Relaxed surfaces of YZrAs2 (R-3m)

Miller indices refer to the conventional cell with roughly a = 4.0 Å, c = 19.5 Å. A slab's termination, or an adsorbate's site, needn't be the most stable one. Unless it was free, the lattice is the bulk crystal's, which may come from another functional.

A (10-14) slab (12 As, 6 Y and 6 Zr atoms), relaxed in r2SCAN:
24
Lattice="3.9614 0 0 0 7.9827 0 0 0 29.4619" pbc="T T F"
As 0 4.195 7.542
As 0 7.979 7.608
Y 1.981 2.084 7.769
Zr 1.981 6.094 7.938
Zr 0 0.081 10.475
As 1.981 1.99 10.547
Y 0 4.04 10.512
As 1.981 6.123 10.53
As 0 0.099 13.249
Zr 1.981 2.014 13.28
As 0 3.937 13.391
Y 1.981 6.009 13.354
Y 0 0.008 16.108
As 1.981 2.08 16.071
Zr 0 4.003 16.182
As 1.981 5.918 16.213
Y 1.981 1.977 18.95
As 0 4.027 18.915
As 0 7.877 18.932
Zr 1.981 5.935 18.987
Zr 0 7.906 21.524
Y 0 3.933 21.693
As 1.981 1.822 21.92
As 1.981 6.021 21.854
